Relaxed surfaces of SrAu2Ga2 (P4/nmm)

Miller indices refer to the conventional cell with roughly a = 4.5 Å, c = 10.8 Å. A slab's termination, or an adsorbate's site, needn't be the most stable one. Unless it was free, the lattice is the bulk crystal's, which may come from another functional.

A (112) slab (16 Au, 16 Ga and 8 Sr atoms), relaxed in r2SCAN:
40
Lattice="6.381 0 0 0 12.2869 0 0 0 24.9343" pbc="T T F"
Ga 0 11.042 7.708
Au 0 4.511 8.177
Sr 3.19 11.987 8.283
Ga 1.858 2.762 8.437
Ga 4.523 2.762 8.437
Sr 3.19 5.963 8.389
Au 1.498 9.137 8.466
Au 4.883 9.137 8.466
Ga 0 6.993 8.697
Au 0 0.979 8.932
Ga 3.19 9.376 10.359
Au 3.19 3.432 10.72
Au 1.509 7.369 10.875
Au 4.872 7.369 10.875
Ga 1.661 1.265 10.988
Ga 4.72 1.265 10.988
Sr 0 10.55 11.118
Sr 0 4.313 11.263
Ga 3.19 5.635 11.922
Au 3.19 11.544 11.864
Ga 0 7.34 13.012
Au 0 1.431 13.071
Sr 3.19 8.662 13.671
Sr 3.19 2.426 13.817
Ga 1.53 11.71 13.947
Ga 4.851 11.71 13.947
Au 1.682 5.606 14.06
Au 4.699 5.606 14.06
Au 0 9.543 14.214
Ga 0 3.6 14.575
Au 3.19 11.996 16.003
Ga 3.19 5.983 16.237
Au 1.692 3.839 16.469
Au 4.689 3.839 16.469
Sr 0 7.013 16.546
Ga 1.332 10.214 16.497
Ga 5.049 10.214 16.497
Sr 0 0.988 16.652
Au 3.19 8.464 16.757
Ga 3.19 1.933 17.227

A (103) slab (16 Au, 16 Ga and 8 Sr atoms), relaxed in r2SCAN:
40
Lattice="4.512 0 0 0 17.1312 0 0 0 25.0793" pbc="T T F"
Ga 3.384 2.378 7.788
Au 1.128 11.02 7.978
Ga 1.128 8.378 8.153
Au 3.384 16.958 8.318
Sr 3.384 5.725 8.448
Ga 3.384 11.955 8.528
Sr 1.128 14.434 8.459
Au 1.128 3.192 8.759
Au 3.384 9.331 8.855
Ga 1.128 0.611 9.109
Au 1.128 7.2 10.472
Ga 3.384 15.872 10.631
Ga 1.128 4.642 10.843
Au 3.384 13.275 10.762
Sr 1.128 10.753 11.099
Sr 3.384 2.131 11.322
Ga 3.384 8.21 11.283
Au 1.128 16.737 11.645
Au 3.384 5.581 11.811
Ga 1.128 14.106 11.88
Ga 3.384 12.332 13.2
Au 1.128 3.726 13.268
Au 3.384 9.7 13.435
Ga 1.128 1.096 13.797
Sr 1.128 7.175 13.757
Sr 3.384 15.685 13.98
Ga 3.384 4.665 14.236
Au 1.128 13.163 14.317
Ga 1.128 10.565 14.449
Au 3.384 2.107 14.607
Ga 3.384 8.695 15.971
Au 1.128 17.106 16.225
Au 3.384 6.114 16.32
Sr 1.128 3.581 16.631
Sr 3.384 12.004 16.621
Ga 1.128 14.482 16.552
Au 1.128 9.48 16.762
Ga 3.384 0.929 16.927
Au 3.384 15.417 17.101
Ga 1.128 6.928 17.291

A (100) slab (12 Au, 12 Ga and 6 Sr atoms), relaxed in r2SCAN:
30
Lattice="4.512 0 0 0 10.5001 0 0 0 26.6801" pbc="T T F"
Ga 3.384 9.274 7.476
Ga 1.128 5.324 7.687
Sr 3.384 2.509 7.779
Au 1.128 10.46 7.81
Au 3.384 6.701 7.853
Au 1.128 3.84 9.886
Au 3.384 10.465 9.927
Ga 1.128 1.295 10.048
Ga 3.384 5.176 9.955
Sr 1.128 7.902 9.964
Ga 1.128 5.227 12.154
Au 3.384 6.553 12.198
Ga 3.384 9.146 12.174
Au 1.128 0.003 12.281
Sr 3.384 2.641 12.266
Sr 1.128 7.859 14.414
Au 3.384 10.497 14.4
Ga 1.128 1.354 14.506
Au 1.128 3.947 14.482
Ga 3.384 5.273 14.526
Ga 3.384 9.205 16.633
Sr 3.384 2.598 16.716
Ga 1.128 5.325 16.725
Au 1.128 0.035 16.754
Au 3.384 6.66 16.794
Au 1.128 3.8 18.827
Au 3.384 0.04 18.87
Sr 1.128 7.991 18.901
Ga 3.384 5.176 18.993
Ga 1.128 1.226 19.204

A (111) slab (32 Au, 32 Ga and 16 Sr atoms), relaxed in r2SCAN:
80
Lattice="6.381 0 0 0 21.9482 0 0 0 27.6107" pbc="T T F"
Ga 1.344 4.153 7.966
Ga 5.037 4.153 7.966
Ga 3.19 10.874 8.035
Ga 0 21.577 8.058
Sr 3.19 1.117 8.313
Sr 0 12.215 8.638
Au 0 2.024 8.721
Au 1.773 20.13 9.09
Au 4.608 20.13 9.09
Au 1.523 9.361 9.238
Au 4.858 9.361 9.238
Au 3.19 13.135 9.182
Au 3.19 5.07 9.519
Sr 0 6.422 9.986
Au 0 15.966 10.017
Sr 3.19 17.071 9.972
Ga 0 18.478 9.97
Ga 3.19 7.574 10.251
Ga 1.582 3.168 10.585
Ga 4.799 3.168 10.585
Ga 1.578 14.143 10.918
Ga 4.803 14.143 10.918
Ga 3.19 20.898 11.105
Ga 0 9.831 11.288
Sr 0 0.207 11.494
Sr 3.19 11.11 11.632
Au 3.19 1.451 11.814
Au 0 12.303 11.992
Au 1.486 19.164 12.101
Au 4.895 19.164 12.101
Au 1.68 8.154 12.364
Au 4.701 8.154 12.364
Au 0 3.9 12.559
Au 3.19 15.136 12.772
Sr 3.19 5.152 12.896
Sr 0 16.3 13.184
Ga 0 6.368 13.316
Ga 3.19 17.623 13.428
Ga 1.58 2.181 13.789
Ga 4.801 2.181 13.789
Ga 1.61 13.274 13.821
Ga 4.77 13.274 13.821
Ga 0 19.781 14.183
Ga 3.19 9.088 14.294
Sr 3.19 21.104 14.427
Sr 0 10.303 14.715
Au 0 0.32 14.839
Au 3.19 11.555 15.052
Au 1.51 7.301 15.247
Au 4.871 7.301 15.247
Au 1.704 18.239 15.51
Au 4.677 18.239 15.51
Au 3.19 3.152 15.618
Au 0 14.004 15.797
Sr 0 4.345 15.979
Sr 3.19 15.248 16.116
Ga 3.19 5.624 16.323
Ga 0 16.505 16.505
Ga 1.612 1.313 16.693
Ga 4.769 1.313 16.693
Ga 1.608 12.287 17.026
Ga 4.773 12.287 17.026
Ga 0 7.881 17.359
Sr 3.19 9.034 17.625
Ga 3.19 18.926 17.641
Sr 0 20.332 17.638
Au 3.19 21.438 17.593
Au 0 10.385 18.092
Au 0 2.32 18.429
Au 1.667 6.094 18.373
Au 4.714 6.094 18.373
Au 1.418 17.273 18.521
Au 4.963 17.273 18.521
Au 3.19 13.431 18.89
Sr 3.19 3.24 18.973
Sr 0 14.338 19.298
Ga 0 4.581 19.576
Ga 1.846 11.302 19.644
Ga 4.535 11.302 19.644
Ga 3.19 15.826 19.552
